Relaxed structures: Pnma YCuS2(100) on Fd-3m Ge(100)

2 cells of YCuS2(100) on 3 of Ge(100), with [010] along [011]; the film is strained by +1.8% and −3.7% in the plane and +1.7% along its normal. The learned potential PET-MAD placed the film on the substrate, for up to three pairs of terminations. DFT then relaxed up to 6 Å on each side of the interface, with the rest of the substrate held and the rest of the film rigid, and the same atoms of each slab alone.

The interface (12 Cu, 48 Ge, 6 H, 24 S and 12 Y atoms), relaxed in r2SCAN+rVV10:
102
Lattice="4.0008 0 0 0 12.0024 0 0 0 56" pbc="T T F"
H 1.194 2.016 6.523
H 2.812 2.007 6.528
H 1.194 6.016 6.523
H 2.812 6.008 6.528
H 1.194 10.017 6.523
H 2.812 10.009 6.528
Ge 0.005 2.009 7.467
Ge 0.005 6.01 7.467
Ge 0.005 10.011 7.467
Ge 0.003 0.008 8.845
Ge 0.003 4.009 8.845
Ge 0.003 8.01 8.845
Ge 2.004 0.005 10.254
Ge 2.004 4.005 10.254
Ge 2.004 8.006 10.254
Ge 2.001 2.004 11.675
Ge 2.001 6.005 11.675
Ge 2.001 10.006 11.675
Ge 0 2 13.092
Ge 0 6.001 13.092
Ge 0 10.002 13.092
Ge 0 0 14.506
Ge 0 4.001 14.506
Ge 0 8.002 14.506
Ge 2 0 15.921
Ge 2 4.001 15.921
Ge 2 8.002 15.921
Ge 2 2 17.335
Ge 2 6.001 17.335
Ge 2 10.002 17.335
Ge 0 2 18.75
Ge 0 6.001 18.75
Ge 0 10.002 18.75
Ge 0 0 20.164
Ge 0 4.001 20.164
Ge 0 8.002 20.164
Ge 2 0 21.579
Ge 2 4.001 21.579
Ge 2 8.002 21.579
Ge 2 2 22.993
Ge 2 6.001 22.993
Ge 2 10.002 22.993
Ge 0.018 2.034 24.385
Ge 3.997 5.995 24.44
Ge 3.986 9.989 24.426
Ge 3.988 0.033 25.763
Ge 0.1 3.986 25.861
Ge 3.789 7.998 25.886
Ge 1.998 0.202 27.181
Ge 2.125 3.936 27.306
Ge 1.738 7.89 27.397
Ge 2.295 10.105 28.4
Ge 2.673 5.948 28.66
Ge 2.108 2.002 28.852
S 1.575 10.856 30.534
S 1.444 4.909 30.555
Y 3.583 0.622 31.115
Y 3.497 6.429 31.418
S 1.559 1.915 32.638
Cu 1.581 4.213 32.737
S 1.511 7.928 32.659
Cu 1.57 10.226 32.732
S 3.564 11.085 33.595
S 3.551 4.989 33.746
Cu 3.558 2.679 33.759
Cu 3.544 8.776 33.8
Y 1.547 0.46 34.985
Y 1.54 6.482 35.008
S 3.54 1.953 35.924
S 3.54 7.954 35.924
S 1.541 4.953 37.206
S 1.541 10.954 37.206
Y 3.542 3.468 38.145
Y 3.542 9.469 38.145
Cu 1.54 5.788 39.328
Cu 1.54 11.789 39.328
S 1.542 2.073 39.482
S 1.542 8.074 39.482
S 3.538 5.009 40.458
S 3.538 11.01 40.458
Cu 3.542 1.299 40.61
Cu 3.542 7.3 40.61
Y 1.54 3.614 41.795
Y 1.54 9.615 41.795
S 3.541 2.125 42.736
S 3.541 8.126 42.736
S 1.539 5.125 44.016
S 1.539 11.126 44.016
Y 3.539 0.597 44.949
Y 3.539 6.598 44.949
S 1.539 2.06 46.236
Cu 1.539 4.356 46.167
S 1.539 8.061 46.236
Cu 1.539 10.358 46.167
S 3.541 5.098 47.279
S 3.541 11.1 47.279
Cu 3.551 2.805 47.456
Cu 3.551 8.806 47.456
Y 1.54 0.687 48.502
Y 1.54 6.688 48.502
S 3.541 1.976 49.567
S 3.541 7.977 49.567

The strained slab of Pnma YCuS2(100) alone (12 Cu, 24 S and 12 Y atoms), relaxed in r2SCAN+rVV10:
48
Lattice="4.0008 0 0 0 12.0024 0 0 0 33.6" pbc="T T F"
S 1.443 5.156 7.223
S 1.443 11.157 7.223
Y 3.444 0.452 8.271
Y 3.444 6.453 8.271
Cu 1.443 4.347 9.35
Cu 1.443 10.348 9.35
S 1.443 2.055 9.472
S 1.443 8.056 9.472
S 3.444 5.084 10.547
S 3.444 11.085 10.547
Cu 3.441 2.781 10.592
Cu 3.441 8.783 10.592
Y 1.443 0.565 11.822
Y 1.443 6.567 11.822
S 3.443 2.035 12.751
S 3.443 8.036 12.751
S 1.444 5.035 14.033
S 1.444 11.037 14.033
Y 3.445 3.55 14.973
Y 3.445 9.551 14.973
Cu 1.443 5.87 16.155
Cu 1.443 11.871 16.155
S 1.445 2.155 16.309
S 1.445 8.156 16.309
S 3.441 5.091 17.285
S 3.441 11.093 17.285
Cu 3.445 1.381 17.437
Cu 3.445 7.382 17.437
Y 1.443 3.696 18.623
Y 1.443 9.697 18.623
S 3.444 2.207 19.563
S 3.444 8.209 19.563
S 1.442 5.207 20.844
S 1.442 11.208 20.844
Y 3.442 0.679 21.777
Y 3.442 6.681 21.777
Cu 1.442 4.438 22.994
Cu 1.442 10.44 22.994
S 1.443 2.142 23.063
S 1.443 8.144 23.063
S 3.444 5.181 24.106
S 3.444 11.182 24.106
Cu 3.454 2.887 24.283
Cu 3.454 8.888 24.283
Y 1.443 0.769 25.33
Y 1.443 6.77 25.33
S 3.444 2.058 26.394
S 3.444 8.059 26.394
